Relaxed structures: Pnma LaYO3(100) on Fdd2 Sr3P4(100)

2 cells of LaYO3(100) on 2 of Sr3P4(100), with [001] along [001]; the film is strained by +2.2% and −0.5% in the plane and −0.6% along its normal. The learned potential PET-MAD placed the film on the substrate, for up to three pairs of terminations. DFT then relaxed up to 6 Å on each side of the interface, with the rest of the substrate held and the rest of the film rigid, and the same atoms of each slab alone.

The interface (24 La, 72 O, 56 P, 42 Sr and 24 Y atoms), relaxed in r2SCAN+rVV10:
218
Lattice="5.837 0 0 0 17.3558 0 0 0 56" pbc="T T F"
P 2.603 7.118 6.647
P 5.522 15.796 6.647
P 5.347 0.241 7.789
P 2.429 8.919 7.789
Sr 5.351 8.123 7.921
Sr 2.432 16.801 7.921
Sr 5.458 2.856 8.867
Sr 2.539 11.534 8.867
Sr 2.62 6.004 9.268
Sr 5.539 14.682 9.268
P 0.186 0.192 10.032
P 5.632 5.669 10.014
P 3.105 8.87 10.032
P 2.713 14.347 10.014
P 1.881 1.604 10.448
P 4.799 10.282 10.448
P 4.3 4.357 11.217
P 1.382 13.035 11.217
Sr 4.38 1.399 12.269
Sr 1.416 4.29 12.324
Sr 4.444 7.356 12.336
Sr 1.461 10.077 12.269
Sr 4.334 12.968 12.324
Sr 1.525 16.034 12.336
P 4.368 4.319 13.45
P 1.45 12.997 13.45
P 1.404 7.342 13.608
P 4.322 16.02 13.608
P 5.782 3.003 14.558
P 2.863 11.681 14.558
P 5.828 8.658 14.716
P 2.909 17.336 14.716
Sr 2.927 2.921 15.834
Sr 0.008 11.599 15.834
Sr 5.815 0 15.867
Sr 0.008 5.757 15.899
Sr 2.897 8.678 15.867
Sr 2.927 14.435 15.899
P 2.909 0.02 17.018
P 5.828 8.697 17.018
P 2.863 5.675 17.175
P 5.782 14.353 17.175
P 4.322 1.336 18.126
P 1.404 10.014 18.126
P 1.45 4.359 18.284
P 4.368 13.037 18.284
Sr 1.467 1.418 19.402
Sr 4.356 4.339 19.435
Sr 4.386 10.096 19.402
Sr 1.438 13.017 19.435
Sr 1.467 7.26 19.467
Sr 4.386 15.938 19.467
P 1.45 4.319 20.586
P 4.368 12.997 20.586
P 4.322 7.342 20.743
P 1.404 16.02 20.743
P 2.863 3.003 21.694
P 5.782 11.681 21.694
P 2.909 8.658 21.851
P 5.828 17.336 21.851
Sr 2.897 0 23.003
Sr 0.008 2.921 22.97
Sr 2.927 5.757 23.035
Sr 5.815 8.678 23.003
Sr 2.927 11.599 22.97
Sr 0.008 14.435 23.035
P 5.828 0.02 24.154
P 2.909 8.697 24.154
P 5.782 5.675 24.311
P 2.863 14.353 24.311
P 1.404 1.336 25.262
P 4.322 10.014 25.262
P 4.368 4.359 25.419
P 1.45 13.037 25.419
Sr 4.384 7.122 26.481
Sr 1.376 10.239 26.491
Sr 4.32 13.117 26.594
Sr 1.429 15.954 26.586
Sr 4.51 1.404 26.688
Sr 1.577 4.221 26.698
P 4.64 4.254 27.583
P 1.371 13.115 27.707
P 4.237 15.871 28.05
P 1.115 7.803 28.257
P 2.752 0.023 28.822
P 2.641 6.265 28.825
P 2.825 11.977 28.903
P 0.476 2.716 29.315
Sr 3.508 9.108 29.262
P 0.416 9.139 29.98
Sr 3.5 3.211 30.086
Sr 5.826 12.004 30.236
Sr 5.698 17.04 30.23
Sr 5.821 6.008 30.396
Sr 3.171 14.422 30.705
P 2.775 0.331 31.06
P 1.226 1.969 31.282
P 1.89 9.593 31.533
O 4.482 12.576 32.196
O 4.618 15.726 32.365
O 4.409 3.631 32.488
O 4.693 7.112 32.585
O 1.854 14.06 32.856
O 1.71 5.413 33.115
Y 2.635 7.422 33.384
La 5.485 9.439 33.361
Y 2.675 11.878 33.399
La 5.341 1.131 33.522
Y 2.506 3.34 33.501
Y 2.615 16.183 33.521
La 5.46 14.067 33.733
La 5.336 5.301 33.883
O 3.116 1.05 33.982
O 3.325 9.75 33.972
O 0.816 11.299 34.597
O 0.779 16.763 34.647
O 0.729 2.677 34.727
O 0.92 8.114 34.763
O 3.696 12.526 35.238
O 3.677 6.938 35.318
O 3.684 15.604 35.316
O 3.618 3.792 35.384
O 0.357 5.371 36.244
La 2.428 9.687 36.184
O 0.424 14.041 36.165
La 2.424 1.06 36.25
Y 5.472 7.536 36.538
Y 5.492 11.865 36.456
Y 5.492 16.181 36.519
Y 5.452 3.231 36.571
O 4.745 1.024 36.779
La 2.648 5.407 36.832
O 4.745 9.711 36.818
La 2.694 14.016 36.834
O 1.381 2.556 37.73
O 1.375 8.201 37.739
O 1.381 11.233 37.73
O 1.375 16.879 37.739
O 4.298 3.859 38.333
O 4.295 6.891 38.333
O 4.298 12.537 38.333
O 4.295 15.569 38.333
La 5.578 1.037 39.246
O 1.773 5.376 39.191
La 5.578 9.715 39.246
O 1.773 14.053 39.191
Y 2.538 3.204 39.543
Y 2.535 7.546 39.545
Y 2.538 11.881 39.543
Y 2.535 16.224 39.545
La 5.332 5.374 39.84
La 5.332 14.052 39.84
O 3.299 1.037 39.897
O 3.299 9.715 39.897
O 0.772 2.557 40.75
O 0.772 11.235 40.75
O 0.779 8.2 40.758
O 0.779 16.878 40.758
O 3.693 3.857 41.353
O 3.694 6.894 41.355
O 3.693 12.535 41.353
O 3.694 15.572 41.355
O 0.38 5.376 42.211
O 0.38 14.053 42.211
La 2.413 1.036 42.267
La 2.413 9.714 42.267
Y 5.454 3.206 42.562
Y 5.456 7.543 42.566
Y 5.454 11.884 42.562
Y 5.456 16.221 42.566
O 4.692 1.037 42.917
La 2.659 5.375 42.861
O 4.692 9.715 42.917
La 2.659 14.053 42.861
O 1.381 2.556 43.77
O 1.375 8.201 43.779
O 1.381 11.233 43.77
O 1.375 16.879 43.779
O 4.298 3.859 44.373
O 4.295 6.891 44.373
O 4.298 12.537 44.373
O 4.295 15.569 44.373
La 5.568 1.036 45.261
O 1.82 5.376 45.344
La 5.568 9.714 45.261
O 1.82 14.054 45.344
Y 2.564 3.192 45.606
Y 2.562 7.557 45.608
Y 2.564 11.87 45.606
Y 2.562 16.235 45.608
La 5.3 5.375 45.92
La 5.3 14.053 45.92
O 3.282 1.036 46.012
O 3.282 9.714 46.012
O 0.689 2.635 46.69
O 0.687 8.11 46.691
O 0.689 11.313 46.69
O 0.687 16.788 46.691
O 3.811 3.878 47.366
O 3.81 6.873 47.37
O 3.811 12.556 47.366
O 3.81 15.551 47.37
O 0.238 5.373 48.359
O 0.238 14.051 48.359
La 2.587 1.037 48.453
Y 5.621 3.107 48.549
La 2.587 9.715 48.453
Y 5.621 11.784 48.549
Y 5.622 7.641 48.552
Y 5.622 16.319 48.552
La 2.486 5.375 48.714
La 2.486 14.053 48.714
O 4.832 1.035 48.892
O 4.832 9.713 48.892
O 1.811 3.068 49.376
O 1.81 7.681 49.379
O 1.811 11.746 49.376
O 1.81 16.358 49.379

The strained slab of Pnma LaYO3(100) alone (24 La, 72 O and 24 Y atoms), relaxed in r2SCAN+rVV10:
120
Lattice="5.837 0 0 0 17.3558 0 0 0 30.24" pbc="T T F"
O 4.705 3.395 6.805
O 4.705 7.427 6.81
O 4.705 12.074 6.806
O 4.705 16.106 6.809
O 1.904 5.413 7.27
O 1.905 14.091 7.27
La 5.384 1.075 7.467
La 5.384 9.752 7.467
Y 2.682 3.347 7.622
Y 2.681 7.479 7.624
Y 2.682 12.024 7.622
Y 2.681 16.157 7.624
La 5.484 5.41 7.739
La 5.485 14.089 7.739
O 3.126 1.074 7.778
O 3.125 9.752 7.776
O 0.88 2.591 8.804
O 0.879 8.238 8.806
O 0.879 11.268 8.804
O 0.88 16.916 8.807
O 3.6 3.8 9.481
O 3.593 7.036 9.488
O 3.597 12.474 9.483
O 3.593 15.713 9.489
O 0.352 5.414 10.178
O 0.351 14.092 10.177
La 2.379 1.073 10.257
La 2.38 9.751 10.256
Y 5.473 3.257 10.57
Y 5.471 7.57 10.571
Y 5.472 11.935 10.569
Y 5.471 16.248 10.571
O 4.728 1.076 10.803
O 4.729 9.753 10.803
La 2.639 5.413 10.918
La 2.638 14.09 10.918
O 1.371 2.594 11.798
O 1.364 8.239 11.807
O 1.371 11.272 11.798
O 1.364 16.917 11.807
O 4.287 3.897 12.401
O 4.285 6.929 12.401
O 4.287 12.575 12.401
O 4.285 15.607 12.401
La 5.567 1.075 13.314
O 1.763 5.414 13.259
La 5.567 9.753 13.314
O 1.763 14.092 13.259
Y 2.527 3.242 13.611
Y 2.525 7.584 13.613
Y 2.527 11.919 13.611
Y 2.525 16.262 13.613
La 5.321 5.412 13.908
La 5.321 14.09 13.908
O 3.288 1.075 13.965
O 3.288 9.753 13.965
O 0.761 2.595 14.818
O 0.768 8.238 14.826
O 0.761 11.273 14.818
O 0.768 16.916 14.826
O 3.683 3.896 15.421
O 3.683 6.932 15.423
O 3.683 12.573 15.421
O 3.683 15.61 15.423
La 2.403 1.074 16.335
O 0.37 5.414 16.279
La 2.403 9.752 16.335
O 0.37 14.092 16.279
Y 5.443 3.244 16.63
Y 5.445 7.581 16.633
Y 5.443 11.922 16.63
Y 5.445 16.259 16.633
La 2.649 5.413 16.929
La 2.649 14.091 16.929
O 4.681 1.075 16.985
O 4.681 9.753 16.985
O 1.371 2.594 17.838
O 1.364 8.239 17.846
O 1.371 11.272 17.838
O 1.364 16.917 17.846
O 4.287 3.897 18.441
O 4.285 6.929 18.441
O 4.287 12.575 18.441
O 4.285 15.607 18.441
La 5.557 1.074 19.329
La 5.557 9.752 19.329
O 1.81 5.414 19.412
O 1.81 14.092 19.412
Y 2.553 3.231 19.674
Y 2.551 7.595 19.676
Y 2.553 11.908 19.674
Y 2.551 16.273 19.676
La 5.289 5.413 19.988
La 5.289 14.091 19.988
O 3.272 1.074 20.08
O 3.272 9.752 20.08
O 0.678 2.673 20.758
O 0.676 8.148 20.759
O 0.678 11.351 20.758
O 0.676 16.826 20.759
O 3.8 3.916 21.434
O 3.8 6.911 21.438
O 3.8 12.594 21.434
O 3.8 15.589 21.438
O 0.227 5.411 22.427
O 0.227 14.089 22.427
La 2.577 1.075 22.521
La 2.577 9.753 22.521
Y 5.611 3.145 22.617
Y 5.612 7.68 22.62
Y 5.611 11.822 22.617
Y 5.612 16.358 22.62
La 2.475 5.413 22.782
La 2.475 14.091 22.782
O 4.822 1.073 22.96
O 4.822 9.751 22.96
O 1.8 3.106 23.444
O 1.799 7.719 23.447
O 1.8 11.784 23.444
O 1.799 16.396 23.447
